Relaxed structures from a DFT study of interstitial H in amorphous In-Ga-Zn oxide (In:Ga:Zn = 3:1:1)

They can include metastable forms and reference structures, such as a clean host or a free molecule. Learned potentials proposed many of the starting structures, and made any amorphous part.

A periodic cell (Ga14In42O98Zn14), relaxed in r2SCAN:
168
Lattice="13.0672 0 0 0 13.0672 0 0 0 13.0672" pbc="T T T"
O 4.14 11.183 0.017
O 3.589 5.362 0.073
Ga 5.448 1.956 0.206
Ga 0.014 8.648 0.289
O 6.489 9.37 0.408
Ga 12.528 3.793 0.457
O 0.273 10.411 0.46
O 6.913 2.907 0.732
O 1.21 3.07 0.797
O 6.557 6.468 0.866
O 11.943 1.995 0.997
In 2.469 7.116 0.998
O 9.303 1.175 1.222
In 7.925 8.057 1.169
In 4.591 9.548 1.241
O 2.478 0.252 1.426
Zn 4.225 12.439 1.434
O 5.604 0.662 1.48
O 9.178 4.279 1.45
In 2.864 4.006 1.605
In 7.19 4.723 1.668
O 9.715 8.973 1.716
In 0.402 12.246 1.656
O 11.877 4.925 1.818
O 0.521 7.872 1.842
In 9.911 11.022 1.768
O 11.37 12.416 2.118
In 7.529 0.781 2.151
Ga 10.877 1.134 2.227
O 8.015 11.756 2.442
O 2.114 5.71 2.499
O 3.155 8.553 2.5
Ga 10.111 5.215 2.715
O 8.629 6.618 2.78
O 4.955 11.033 2.776
In 0.073 6.159 3.049
Zn 1.198 9.279 3.037
O 3.684 2.838 3.07
O 7.006 8.782 3.087
Ga 6.778 10.594 3.149
O 0.442 0.705 3.303
O 0.988 11.084 3.292
In 2.465 1.182 3.36
O 6.427 4.746 3.537
In 9.709 8.216 3.762
O 10.871 1.924 3.862
O 11.128 6.561 3.869
O 7.57 1.521 4.05
O 10.374 10.118 4.061
In 6.891 6.793 4.198
O 9.505 4.405 4.342
O 0.953 7.782 4.373
In 12.831 2.38 4.482
O 0.136 4.519 4.462
In 3.09 7.792 4.566
O 3.644 0.219 4.743
Zn 0.261 12.184 4.657
Zn 4.335 3.047 4.814
In 7.574 3.57 4.883
O 4.923 7.001 4.86
O 6.528 11.163 4.944
In 4.338 11.364 4.901
Zn 7.261 13.046 5.138
O 1.675 2.118 5.301
O 3.205 9.712 5.362
In 11.102 5.054 5.523
O 8.16 8.011 5.532
O 11.772 12.87 5.572
In 10.422 11.174 5.764
In 10.214 1.453 5.891
O 5.831 2.818 5.92
O 9.062 12.777 5.889
O 6.965 5.485 6.035
O 3.425 4.204 6.089
In 1.394 4.858 6.123
Zn 0.305 7.815 6.134
O 11.661 3.085 6.203
Zn 7.252 9.665 6.165
In 4.84 5.793 6.548
O 2.479 6.712 6.499
O 1.13 11.961 6.459
In 2.45 0.63 6.633
O 12.641 6.088 6.614
O 8.385 2.587 6.708
O 6.63 0.111 7.036
O 8.821 10.356 7.148
O 3.712 11.918 7.078
In 2.363 10.323 7.185
Ga 6.598 1.945 7.316
O 9.891 5.608 7.258
In 7.944 6.74 7.359
O 0.784 9 7.54
O 5.921 10.045 7.521
O 11.377 10.948 7.598
In 12.487 12.697 7.645
Zn 8.357 12.228 7.655
Zn 8.964 4.034 7.843
O 10.972 1.12 7.938
O 3.671 1.813 7.939
Zn 5.441 11.883 7.901
Zn 12.329 2.613 7.995
Ga 3.317 3.624 7.995
O 0.768 1.236 8.075
O 1.537 4.1 8.108
O 5.691 7.21 8.062
O 11.133 8.285 8.197
Zn 1.93 7.329 8.295
O 4.708 4.748 8.373
In 11.636 6.242 8.463
Ga 9.602 9.318 8.48
O 3.227 8.812 8.612
Ga 5.101 8.877 8.633
O 8.429 7.976 8.941
In 12.455 9.778 8.916
O 6.329 2.112 9.134
O 7.481 5.267 9.072
O 11.996 4.075 9.275
O 0.536 6.577 9.45
O 8.598 12.805 9.408
Zn 9.837 1.264 9.517
O 9.431 3.167 9.464
Ga 5.531 5.958 9.566
O 0.236 11.822 9.551
O 5.189 12.521 9.699
Zn 1.15 0.551 9.844
In 4.268 1.458 9.898
O 9.937 10.189 10.086
In 0.869 3.953 10.173
O 2.993 3.351 10.332
In 7.369 3.501 10.395
O 10.712 6.134 10.41
O 5.109 9.614 10.398
O 3.888 6.525 10.528
Ga 10.509 4.224 10.598
In 8.52 6.591 10.639
In 6.988 0.22 10.674
O 6.491 7.224 10.817
O 10.658 0.157 10.925
O 12.496 9.33 10.936
O 2.315 10.319 10.89
O 2.763 0.307 10.96
In 3.033 8.396 10.952
Ga 9.486 11.765 11.034
O 0.516 2.001 11.063
In 3.995 11.505 11.084
O 5.615 4.58 11.191
In 12.731 6.732 11.347
O 8.148 1.816 11.441
In 6.936 9.465 11.453
In 0.511 11.105 11.546
O 7.656 11.445 11.475
O 5.409 1.197 11.636
O 8.74 4.675 11.582
Ga 3.869 4.181 11.693
In 10.499 9.169 11.918
O 0.188 4.831 12.009
In 11.878 1.198 12.125
O 11.023 3.234 12.086
O 8.638 8.215 12.059
O 1.353 7.728 12.301
In 5.267 6.576 12.364
In 1.972 1.415 12.708
O 10.198 11.052 12.699
O 0.384 12.925 12.683
O 11.607 7.68 12.843
O 3.951 8.127 12.905
O 3.784 2.759 13.041
In 9.063 2.87 12.997

A periodic cell (Ga14HIn42O98Zn14, charge +1), relaxed in r2SCAN:
169
Lattice="13.0672 0 0 0 13.0672 0 0 0 13.0672" pbc="T T T"
O 4.195 11.154 0.023
O 3.617 2.623 0.062
Ga 5.307 1.988 0.238
Ga 13.049 8.609 0.396
O 6.572 9.389 0.481
O 0.16 10.38 0.508
O 1.026 3.222 0.62
O 6.852 2.896 0.705
Ga 12.303 3.544 0.797
O 6.591 6.424 0.974
In 2.501 7.121 1.012
O 11.871 1.768 1.1
O 9.241 1.107 1.248
In 4.628 9.502 1.246
In 7.967 8.052 1.298
In 2.793 3.99 1.446
Zn 4.171 12.414 1.45
O 2.409 0.206 1.48
O 5.52 0.682 1.513
O 9.114 4.204 1.548
In 9.736 11.146 1.518
In 0.349 12.217 1.742
In 7.114 4.636 1.766
O 11.792 4.868 1.926
O 0.484 7.829 1.92
O 9.62 9.168 2.134
In 7.427 0.808 2.178
O 11.268 12.29 2.265
Ga 10.761 1 2.352
O 2.077 5.66 2.433
O 7.953 11.775 2.428
O 3.141 8.548 2.477
Ga 10.051 5.189 2.796
O 4.959 11.018 2.752
O 8.64 6.624 2.865
O 3.647 2.922 2.991
In 0.091 6.106 3.108
O 6.842 8.734 3.08
Ga 6.765 10.553 3.116
Zn 1.072 9.226 3.163
O 0.454 0.693 3.357
In 2.496 1.251 3.37
O 0.905 11.039 3.376
O 6.296 4.619 3.625
O 10.871 1.887 3.918
O 11.14 6.47 3.902
In 9.827 8.161 3.991
O 7.674 1.49 4.091
In 6.882 6.822 4.207
O 9.483 4.387 4.414
Zn 4.607 3.419 4.536
O 0.138 4.456 4.513
O 0.932 7.699 4.461
O 3.696 0.17 4.634
In 12.845 2.304 4.624
In 3.07 7.842 4.565
O 4.936 7.074 4.81
In 4.394 11.333 4.844
Zn 0.358 12.219 4.759
O 6.568 11.124 4.92
In 7.61 3.556 4.965
O 11.229 9.292 5.036
Zn 7.31 12.984 5.134
O 1.711 2.05 5.337
O 3.174 9.764 5.317
O 8.195 8.041 5.527
In 11.142 5.008 5.56
O 11.83 12.842 5.661
O 9.136 12.601 5.801
In 10.145 1.372 5.87
O 5.837 2.79 5.899
O 3.497 4.289 5.895
Zn 12.682 8.19 5.89
In 10.607 11.063 5.899
O 6.975 5.541 6.019
In 1.444 5.068 6.057
O 11.576 3.03 6.24
Zn 7.284 9.691 6.18
In 2.697 0.629 6.52
In 4.814 5.938 6.543
O 12.636 6.221 6.547
O 2.702 6.764 6.477
O 1.199 12.157 6.615
O 8.403 2.573 6.767
O 6.73 0.104 7.038
O 3.853 11.909 6.99
In 2.39 10.418 7.142
O 8.881 10.326 7.15
Ga 6.599 1.938 7.315
O 9.914 5.585 7.283
O 0.746 9.139 7.267
In 7.99 6.735 7.356
O 6.011 10.068 7.578
Zn 8.458 12.214 7.647
Ga 3.455 3.619 7.712
O 11.374 11.066 7.826
In 12.5 12.813 7.77
O 3.727 1.806 7.904
Zn 8.951 4.031 7.915
Zn 5.523 11.91 7.932
O 10.779 1.04 7.952
O 1.718 4.231 7.954
Zn 1.862 7.568 7.998
Zn 11.878 2.646 8.109
O 5.725 7.25 8.104
O 11.161 8.326 8.11
O 4.785 4.749 8.279
O 0.551 1.502 8.41
In 11.663 6.285 8.42
Ga 9.628 9.291 8.481
O 3.222 8.934 8.582
Ga 5.101 8.922 8.631
In 12.578 9.736 8.85
O 8.505 7.905 8.963
O 6.372 2.123 9.139
O 7.535 5.25 9.096
O 12.069 4.15 9.331
O 0.479 7.053 9.254
O 8.563 12.744 9.443
O 9.564 3.206 9.516
Ga 5.606 5.927 9.528
Zn 9.722 1.271 9.624
O 0.304 11.782 9.601
In 0.975 3.386 9.732
O 5.195 12.549 9.719
Zn 1.188 0.433 9.932
In 4.307 1.552 9.94
H 1.447 5.752 10.136
O 9.809 10.107 10.119
O 3.081 3.268 10.236
O 3.821 6.498 10.411
O 5.098 9.595 10.426
In 7.321 3.517 10.455
O 10.818 6.181 10.452
In 6.976 0.198 10.735
Ga 10.582 4.276 10.681
In 8.541 6.591 10.685
O 10.64 0.132 10.945
O 1.344 5.203 10.949
O 6.505 7.235 10.871
O 12.478 9.29 10.88
O 2.811 0.306 10.985
In 3.117 8.424 10.968
O 2.321 10.305 10.968
Ga 9.454 11.73 10.978
O 5.525 4.659 11.084
In 3.992 11.527 11.1
O 0.514 1.912 11.173
Ga 3.404 4.786 11.21
In 12.842 6.957 11.189
O 8.239 1.823 11.4
In 6.93 9.436 11.518
O 8.783 4.668 11.617
In 0.495 11.043 11.607
O 7.654 11.436 11.564
O 5.478 1.28 11.652
In 10.518 9.09 11.837
In 11.875 1.135 12.155
O 11.15 3.325 12.234
O 8.673 8.163 12.191
In 5.364 6.429 12.428
O 1.367 7.783 12.358
O 10.245 10.99 12.613
In 1.954 1.376 12.749
O 0.354 12.862 12.747
O 11.646 7.62 12.814
O 4.056 8.049 12.883
In 9.027 2.854 13.038
O 3.526 5.373 13.019

A periodic cell (Ga14HIn42O98Zn14, charge +1), relaxed in HSE06:
169
Lattice="13.0672 0 0 0 13.0672 0 0 0 13.0672" pbc="T T T"
O 4.218 11.155 0.016
O 3.615 2.597 0.087
Ga 5.325 2.012 0.215
Ga 13.051 8.606 0.395
O 6.566 9.38 0.504
O 0.15 10.378 0.493
O 6.824 2.987 0.638
O 1.018 3.204 0.624
Ga 12.297 3.545 0.788
O 6.599 6.423 0.958
In 2.495 7.114 1.005
O 11.852 1.774 1.087
In 4.616 9.506 1.24
O 9.217 1.16 1.275
In 7.956 8.043 1.315
In 2.782 3.982 1.428
Zn 4.199 12.431 1.433
O 2.419 0.198 1.478
O 5.565 0.694 1.473
O 9.106 4.233 1.531
In 9.756 11.106 1.542
In 0.346 12.218 1.736
In 7.116 4.653 1.774
O 11.793 4.854 1.937
O 0.474 7.825 1.916
In 7.439 0.754 2.194
O 9.606 9.147 2.162
O 11.258 12.3 2.233
Ga 10.755 1.008 2.344
O 2.048 5.649 2.385
O 7.969 11.743 2.428
O 3.138 8.54 2.469
O 4.972 11.01 2.744
Ga 10.047 5.182 2.8
O 8.629 6.62 2.888
O 3.606 2.938 3.001
In 0.089 6.101 3.104
O 6.846 8.718 3.098
Zn 1.092 9.225 3.145
Ga 6.768 10.533 3.119
O 0.456 0.703 3.337
In 2.493 1.248 3.357
O 0.872 11.036 3.36
O 6.317 4.609 3.629
O 10.891 1.855 3.929
O 11.136 6.457 3.906
In 9.822 8.141 4.01
O 7.651 1.468 4.085
In 6.88 6.821 4.231
O 9.489 4.369 4.411
Zn 4.603 3.437 4.532
O 0.156 4.465 4.525
O 0.948 7.696 4.45
O 3.685 0.15 4.606
In 12.858 2.319 4.609
In 3.076 7.844 4.568
Zn 0.368 12.236 4.748
O 4.922 7.045 4.803
In 4.402 11.331 4.825
O 6.565 11.115 4.916
In 7.616 3.535 4.955
O 11.204 9.282 5.057
Zn 7.328 12.971 5.159
O 1.703 2.008 5.325
O 3.182 9.768 5.295
O 8.195 8.034 5.542
In 11.14 5 5.56
O 11.837 12.813 5.669
O 9.157 12.595 5.817
In 10.176 1.352 5.878
O 5.847 2.786 5.894
O 3.489 4.298 5.899
Zn 12.696 8.19 5.882
In 10.616 11.051 5.926
O 6.964 5.55 6.025
In 1.438 5.086 6.077
O 11.588 3.025 6.224
Zn 7.293 9.696 6.202
In 2.723 0.62 6.497
O 12.62 6.22 6.547
O 2.693 6.771 6.479
In 4.804 5.944 6.551
O 1.221 12.164 6.615
O 8.414 2.57 6.752
O 3.867 11.901 6.954
O 6.745 0.106 7.055
In 2.399 10.42 7.113
O 8.896 10.324 7.172
Ga 6.615 1.942 7.31
O 9.92 5.574 7.28
O 0.747 9.157 7.274
In 7.995 6.713 7.359
O 6.03 10.073 7.609
Ga 3.446 3.616 7.703
Zn 8.473 12.215 7.667
O 11.394 11.085 7.834
In 12.522 12.816 7.761
O 10.796 1.037 7.95
O 3.703 1.803 7.906
Zn 8.964 4.014 7.92
O 1.705 4.204 7.943
Zn 5.515 11.916 7.934
Zn 1.875 7.597 8.01
Zn 11.903 2.646 8.095
O 5.713 7.256 8.11
O 11.167 8.333 8.145
O 4.751 4.771 8.279
O 0.539 1.495 8.429
In 11.661 6.289 8.419
Ga 9.623 9.277 8.502
Ga 5.103 8.929 8.643
O 3.229 8.974 8.562
In 12.576 9.755 8.847
O 8.517 7.877 8.957
O 6.364 2.145 9.127
O 7.527 5.248 9.092
O 0.485 7.027 9.247
O 12.075 4.142 9.332
O 9.574 3.198 9.521
Ga 5.605 5.933 9.525
O 8.561 12.754 9.463
Zn 9.74 1.263 9.629
O 0.308 11.78 9.619
In 0.975 3.388 9.741
O 5.187 12.554 9.726
Zn 1.182 0.432 9.948
In 4.301 1.562 9.935
H 1.409 5.762 10.118
O 9.803 10.113 10.128
O 3.077 3.274 10.241
O 10.832 6.18 10.444
O 3.817 6.527 10.411
O 5.098 9.589 10.443
In 7.314 3.528 10.452
In 6.97 0.21 10.735
Ga 10.586 4.279 10.678
In 8.53 6.594 10.691
O 1.347 5.21 10.93
O 6.503 7.237 10.882
O 12.478 9.298 10.866
O 10.611 0.141 10.999
O 2.816 0.312 10.988
In 3.145 8.437 10.999
O 2.34 10.303 10.995
Ga 9.434 11.729 10.998
O 5.522 4.677 11.064
In 3.993 11.541 11.104
O 0.517 1.916 11.184
Ga 3.38 4.817 11.184
In 12.841 6.995 11.168
O 8.209 1.848 11.408
O 7.627 11.436 11.548
O 5.471 1.288 11.634
O 8.786 4.681 11.591
In 6.917 9.439 11.55
In 0.509 11.034 11.606
In 10.509 9.093 11.83
In 11.886 1.138 12.158
O 11.141 3.332 12.235
O 8.667 8.168 12.189
In 5.367 6.411 12.426
O 1.367 7.784 12.36
O 10.197 10.963 12.631
O 0.359 12.858 12.747
In 1.958 1.37 12.753
O 11.649 7.639 12.789
O 4.061 8.032 12.901
In 9.002 2.875 13.034
O 3.526 5.365 13.002

A periodic cell (Ga14HIn42O98Zn14, charge +1), relaxed in r2SCAN:
169
Lattice="13.0672 0 0 0 13.0672 0 0 0 13.0672" pbc="T T T"
O 4.222 11.148 0.026
O 3.599 5.363 0.099
Ga 5.417 1.991 0.192
Ga 0.022 8.605 0.321
Ga 12.498 3.754 0.483
O 6.575 9.447 0.462
O 0.215 10.373 0.458
O 6.932 2.869 0.752
O 1.182 3.03 0.793
O 6.625 6.497 0.874
O 11.897 1.954 1.013
In 2.503 7.119 1.037
O 9.283 1.09 1.204
In 7.978 8.117 1.276
In 4.655 9.516 1.308
Zn 4.227 12.413 1.431
O 2.462 0.191 1.454
O 5.541 0.703 1.469
O 9.187 4.24 1.457
In 9.704 11.236 1.484
In 2.842 3.982 1.598
In 7.206 4.726 1.636
In 0.346 12.174 1.697
O 11.872 4.888 1.825
O 0.524 7.85 1.873
In 7.458 0.871 2.149
O 9.562 9.282 2.177
O 11.293 12.359 2.159
Ga 10.851 1.097 2.256
O 7.923 11.823 2.438
O 2.105 5.68 2.498
O 3.148 8.559 2.531
Ga 10.113 5.2 2.716
O 8.697 6.682 2.788
O 4.934 11.073 2.796
In 0.087 6.13 3.037
O 6.737 8.751 3.046
O 3.642 2.837 3.093
Zn 1.155 9.218 3.124
Ga 6.75 10.582 3.136
O 0.422 0.665 3.315
O 0.935 11.029 3.331
In 2.458 1.149 3.362
O 6.466 4.769 3.511
O 10.883 1.899 3.878
O 11.171 6.485 3.854
In 9.82 8.159 3.962
O 7.616 1.52 4.07
In 6.867 6.813 4.173
O 9.502 4.412 4.351
In 12.845 2.363 4.511
O 0.146 4.494 4.468
O 0.954 7.708 4.467
In 3.096 7.867 4.616
Zn 0.293 12.175 4.694
O 3.685 0.267 4.763
O 4.905 6.984 4.832
Zn 4.268 3.023 4.862
In 7.563 3.586 4.875
O 6.554 11.137 4.938
In 4.38 11.415 4.91
O 11.216 9.264 5.047
Zn 7.31 12.999 5.101
O 1.675 2.064 5.294
O 3.232 9.786 5.378
In 11.151 5.033 5.5
O 8.159 8.005 5.499
O 11.773 12.788 5.603
In 10.204 1.348 5.841
O 9.115 12.612 5.801
O 5.817 2.824 5.918
Zn 12.697 8.202 5.891
In 10.542 11.034 5.861
In 1.428 5.149 5.979
O 6.945 5.489 6.032
O 3.347 4.208 6.124
O 11.621 3.062 6.213
Zn 7.234 9.635 6.173
O 2.684 6.755 6.545
O 1.125 12.033 6.513
In 4.815 5.85 6.563
O 12.64 6.219 6.55
In 2.468 0.663 6.651
O 8.412 2.525 6.653
O 6.687 0.099 7.005
O 8.84 10.291 7.124
O 3.728 11.989 7.107
O 9.929 5.573 7.25
In 2.363 10.399 7.175
Ga 6.629 1.935 7.282
In 7.943 6.651 7.394
O 0.73 9.076 7.356
O 5.932 10.079 7.529
Zn 8.398 12.175 7.612
Zn 9.24 3.871 7.704
In 12.482 12.748 7.704
O 11.308 11.051 7.794
O 10.908 1.122 7.924
Zn 5.47 11.917 7.906
O 3.566 1.903 8
Zn 12.249 2.613 8.013
Ga 3.307 3.717 8.02
O 0.736 1.319 8.146
O 1.504 4.373 8.144
O 5.687 7.261 8.084
Zn 1.839 7.558 8.104
O 11.192 8.309 8.133
O 4.707 4.796 8.39
In 11.657 6.273 8.425
Ga 9.626 9.265 8.45
H 1.337 5.26 8.578
O 3.195 8.92 8.613
Ga 5.078 8.926 8.632
O 8.51 7.889 8.93
In 12.526 9.797 8.87
O 6.343 2.115 9.094
O 7.407 5.331 9.16
O 12.057 4.062 9.318
O 0.597 6.606 9.349
O 9.465 3.204 9.437
O 8.59 12.776 9.373
Zn 9.799 1.274 9.546
Ga 5.557 6.01 9.584
O 0.315 11.81 9.563
O 5.194 12.543 9.712
Zn 1.202 0.509 9.858
In 4.281 1.473 9.896
O 9.852 10.119 10.071
O 2.926 3.424 10.318
In 7.377 3.523 10.348
In 0.797 3.764 10.38
O 10.765 6.151 10.392
O 5.113 9.627 10.41
Ga 10.518 4.247 10.619
O 3.936 6.532 10.575
In 6.999 0.23 10.667
In 8.525 6.606 10.697
O 10.673 0.118 10.877
O 6.525 7.303 10.881
O 12.525 9.281 10.865
Ga 9.467 11.743 10.925
O 2.801 0.316 10.994
In 3.071 8.394 10.984
O 2.333 10.305 10.96
O 0.498 1.869 11.143
In 4.017 11.492 11.103
O 5.622 4.575 11.229
In 12.79 6.742 11.3
O 8.219 1.825 11.368
In 6.944 9.469 11.502
O 7.667 11.466 11.494
O 5.469 1.307 11.594
O 8.777 4.669 11.579
In 0.515 11.067 11.565
Ga 3.853 4.225 11.682
In 10.548 9.123 11.809
O 11.046 3.2 12.076
O 0.171 4.846 12.057
In 11.834 1.11 12.172
O 8.695 8.216 12.169
O 1.373 7.71 12.317
In 5.302 6.568 12.402
O 10.236 11.024 12.583
O 0.356 12.866 12.736
In 1.964 1.34 12.77
O 11.621 7.67 12.824
O 3.994 8.126 12.948
O 3.746 2.761 13.012
In 9.076 2.84 12.989

A periodic cell (Ga14HIn42O98Zn14, charge +1), relaxed in HSE06:
169
Lattice="13.0672 0 0 0 13.0672 0 0 0 13.0672" pbc="T T T"
O 4.226 11.154 0.018
O 3.595 5.359 0.091
Ga 5.438 2.007 0.171
Ga 0.024 8.605 0.3
O 0.207 10.371 0.449
Ga 12.492 3.752 0.488
O 6.564 9.437 0.488
O 6.92 2.912 0.748
O 1.185 3.029 0.764
O 6.622 6.493 0.86
O 11.902 1.956 1.013
In 2.492 7.112 1.027
O 9.273 1.152 1.225
In 7.964 8.108 1.294
In 4.634 9.527 1.294
O 5.588 0.688 1.408
O 9.179 4.285 1.431
Zn 4.242 12.423 1.423
O 2.476 0.205 1.457
In 9.717 11.199 1.512
In 2.83 3.975 1.581
In 7.203 4.743 1.647
In 0.333 12.174 1.694
O 11.872 4.879 1.836
O 0.517 7.84 1.85
In 7.469 0.847 2.147
O 11.28 12.372 2.13
O 9.556 9.261 2.196
Ga 10.848 1.109 2.252
O 7.936 11.806 2.438
O 2.078 5.667 2.456
O 3.143 8.553 2.52
Ga 10.107 5.204 2.715
O 8.691 6.681 2.805
O 4.942 11.062 2.785
In 0.082 6.13 3.026
O 3.615 2.848 3.09
O 6.763 8.743 3.07
Zn 1.162 9.211 3.094
Ga 6.752 10.57 3.132
O 0.429 0.669 3.31
O 0.892 11.018 3.31
In 2.456 1.152 3.363
O 6.495 4.771 3.525
O 10.91 1.869 3.895
O 11.17 6.483 3.852
In 9.809 8.147 3.978
O 7.6 1.504 4.054
In 6.87 6.811 4.201
O 9.519 4.4 4.345
O 0.969 7.701 4.449
In 12.855 2.372 4.514
O 0.156 4.501 4.479
In 3.104 7.877 4.608
O 3.658 0.232 4.742
Zn 0.302 12.179 4.687
Zn 4.295 3.078 4.837
O 4.898 6.978 4.829
In 7.583 3.57 4.866
O 6.546 11.13 4.932
In 4.387 11.409 4.896
O 11.194 9.255 5.064
Zn 7.332 12.987 5.111
O 1.667 2.039 5.293
O 3.24 9.79 5.363
In 11.162 5.033 5.49
O 8.164 7.992 5.513
O 11.775 12.749 5.615
In 10.238 1.309 5.845
O 9.133 12.594 5.817
O 5.839 2.815 5.897
Zn 12.711 8.205 5.875
In 10.546 11.012 5.902
In 1.427 5.183 5.978
O 6.931 5.495 6.044
O 3.348 4.236 6.101
O 11.616 3.063 6.215
Zn 7.238 9.63 6.194
O 12.629 6.227 6.548
O 2.677 6.777 6.537
O 1.139 12.027 6.506
In 2.477 0.652 6.639
O 8.439 2.504 6.624
In 4.807 5.887 6.579
O 6.7 0.099 7.011
O 3.731 11.986 7.09
O 9.947 5.543 7.248
O 8.848 10.282 7.151
In 2.372 10.396 7.153
Ga 6.652 1.936 7.266
In 7.957 6.597 7.412
O 0.729 9.091 7.357
O 5.942 10.084 7.555
Zn 8.401 12.169 7.631
Zn 9.357 3.791 7.675
In 12.505 12.735 7.699
O 11.32 11.059 7.819
O 10.937 1.116 7.924
Zn 5.463 11.926 7.908
O 3.549 1.913 7.999
Zn 12.296 2.604 8.003
Ga 3.298 3.725 7.979
O 0.753 1.291 8.137
O 1.499 4.377 8.102
O 5.671 7.274 8.098
Zn 1.841 7.574 8.114
O 11.191 8.319 8.169
O 4.664 4.827 8.385
In 11.652 6.287 8.421
Ga 9.614 9.247 8.477
H 1.318 5.237 8.563
Ga 5.073 8.937 8.65
O 3.192 8.953 8.605
O 8.53 7.842 8.925
In 12.532 9.8 8.872
O 6.344 2.137 9.067
O 7.372 5.344 9.18
O 12.081 4.034 9.332
O 0.581 6.607 9.346
O 9.475 3.188 9.438
O 8.584 12.784 9.392
Zn 9.824 1.254 9.549
Ga 5.538 6.021 9.588
O 0.321 11.813 9.574
O 5.188 12.559 9.72
Zn 1.204 0.506 9.866
In 4.281 1.481 9.877
O 9.802 10.113 10.092
O 2.894 3.442 10.338
In 7.375 3.532 10.328
In 0.789 3.752 10.418
O 10.776 6.133 10.378
O 5.112 9.642 10.427
Ga 10.521 4.24 10.615
O 3.942 6.584 10.574
In 6.994 0.25 10.67
In 8.508 6.608 10.711
O 10.64 0.118 10.934
O 6.525 7.324 10.902
O 12.505 9.326 10.865
O 2.813 0.333 10.999
In 3.082 8.418 11.007
O 2.342 10.316 10.983
Ga 9.438 11.739 10.953
In 4.018 11.505 11.104
O 0.49 1.855 11.153
O 5.602 4.591 11.216
In 12.789 6.728 11.292
O 8.185 1.855 11.38
In 6.933 9.475 11.535
O 7.631 11.477 11.492
O 5.472 1.36 11.559
O 8.778 4.675 11.552
In 0.519 11.07 11.566
Ga 3.854 4.204 11.694
In 10.535 9.125 11.807
O 11.033 3.195 12.082
O 0.15 4.846 12.063
In 11.837 1.112 12.183
O 8.691 8.214 12.181
O 1.37 7.71 12.303
In 5.294 6.565 12.397
O 10.183 10.996 12.606
O 0.358 12.863 12.744
In 1.966 1.331 12.775
O 11.629 7.679 12.788
O 3.755 2.756 13.021
In 9.056 2.867 12.984
O 3.988 8.116 12.963
